Relaxed structures: Im-3m Li(100) on Cmcm TiSi2(010)

1 cell of Li(100) on 1 of TiSi2(010), with [010] along [100]; the film is strained by +2.6% and +1.4% in the plane and −2.9% along its normal. The learned potential PET-MAD placed the film on the substrate, for up to three pairs of terminations. DFT then relaxed up to 6 Å on each side of the interface, with the rest of the substrate held and the rest of the film rigid, and the same atoms of each slab alone.

The interface (Li7Si8Ti4), relaxed in r2SCAN+rVV10:
19
Lattice="3.5224 0 0 0 3.5634 0 0 0 35.84" pbc="T T F"
Ti 3.519 0.891 6.936
Si 1.758 2.673 7.119
Si 1.76 0.889 8.847
Ti 0.001 2.67 9.515
Si 0 0.891 11.469
Si 1.761 2.673 11.476
Ti 1.761 0.891 13.456
Si 0 2.672 14.001
Si 0.001 0.891 15.585
Ti 1.763 2.673 16.212
Si 1.764 0.891 18.224
Si 0.003 2.673 18.247
Li 0.004 0.891 20.105
Li 1.767 2.673 20.321
Li 0.023 2.67 22.661
Li 1.788 0.889 24.18
Li 0.027 2.674 25.819
Li 1.79 0.9 27.431
Li 0.029 2.684 29.224

The strained slab of Im-3m Li(100) alone (Li7), relaxed in r2SCAN+rVV10:
7
Lattice="3.5224 0 0 0 3.5634 0 0 0 24" pbc="T T F"
Li 0.041 2.681 6.848
Li 1.802 0.897 8.673
Li 0.04 2.676 10.379
Li 1.801 0.891 12.002
Li 0.04 2.676 13.641
Li 1.803 0.902 15.253
Li 0.042 2.686 17.046

The interface (Li7Si8Ti4), relaxed in r2SCAN+rVV10:
19
Lattice="3.5224 0 0 0 3.5634 0 0 0 35.84" pbc="T T F"
Si 1.762 0.889 6.542
Ti 0 2.671 7.133
Si 0.002 0.893 9.085
Si 1.763 2.675 9.107
Ti 1.761 0.891 11.102
Si 0 2.673 11.674
Si 0 0.891 13.25
Ti 1.762 2.673 13.83
Si 1.763 0.89 15.831
Si 0.001 2.673 15.845
Ti 0.004 0.892 17.789
Si 1.763 2.671 18.458
Li 1.779 0.884 20.162
Li 3.519 2.691 20.558
Li 1.613 1.136 22.746
Li 3.369 2.923 24.279
Li 1.608 1.145 25.918
Li 3.371 2.935 27.53
Li 1.61 1.155 29.323

The interface (Li7Si8Ti4), relaxed in r2SCAN+rVV10:
19
Lattice="3.5224 0 0 0 3.5634 0 0 0 38.4" pbc="T T F"
Si 3.518 0.892 7.622
Si 1.759 2.679 7.637
Ti 1.759 0.892 9.652
Si 3.52 2.674 10.138
Si 3.522 0.89 11.756
Ti 1.761 2.673 12.375
Si 1.76 0.892 14.338
Si 3.522 2.673 14.355
Ti 3.521 0.892 16.318
Si 1.76 2.675 16.979
Si 1.759 0.893 18.575
Ti 3.52 2.675 19.019
Li 1.758 0.899 20.98
Li 3.519 2.685 22.407
Li 1.757 0.906 24.135
Li 3.518 2.687 25.771
Li 1.757 0.909 27.41
Li 3.52 2.699 29.022
Li 1.759 0.92 30.815
